Crystal record: TiTlAlAs2 (P-4m2)

The formula and the starting structure were drawn at random, so another structure may well be more stable.

How was it computed?
Quantum ESPRESSO relaxed the cell in PBEsol, with GBRV 1.5 ultrasoft PBEsol pseudopotentials, cutoffs of 45 Ry for the orbitals and 360 Ry for the density, and Gaussian smearing of 0.1 eV. A copy was also relaxed with the machine-learned potential PET-OMat-S and PBE (GPAW).

Computing times, on virtual CPUs of a shared server
Method | k-points | One run
PBEsol (Quantum ESPRESSO) | 9×9×5 | not given
PBE (GPAW) | 9×9×5 | 93 s on 2 CPUs
rSCAN (GPAW) | 9×9×5 | 2.4 min on 4 CPUs
PET-OMat-S | n/a | under 1 s on 1 CPU
One run is the wall time to compute the 5-atom cell from scratch, at fixed geometry with those k-points, plus any analysis of its bands, orbitals and charges, which differs between methods.

A machine-learned potential finds that this structure, once disturbed, distorts and gains at least 46 meV per atom. The density of states is a broadened average over interpolated bands, and can be 20% or more from the value at the Fermi level itself.

What does the calculation predict?
Property | Method and value
Formation energy (eV/atom) | PBEsol gives −0.203, PET-OMat-S gives −0.237, PBE gives −0.238
Volume per atom (Å³) | PBEsol gives 24.63, PET-OMat-S gives 26.49, PBE gives 26.36
Density of states at E_F (states/eV per atom) | PBEsol gives 0.71, PBE gives 0.78

It has no band gap in PBEsol.

What is known of its stability?
At 0 K, PET-OMat-S finds almost no stiffness against one strain.

Where are the atoms?
The crystal is tetragonal (P-4m2). Its primitive cell in fractional coordinates:
a, b, c = 3.935, 3.935, 7.952 Å; α, β, γ = 90°, 90°, 90°
Al 0 0 0
Ti 0.5 0.5 0
As 0.5 0 0.204
As 0 0.5 0.796
Tl 0 0 0.5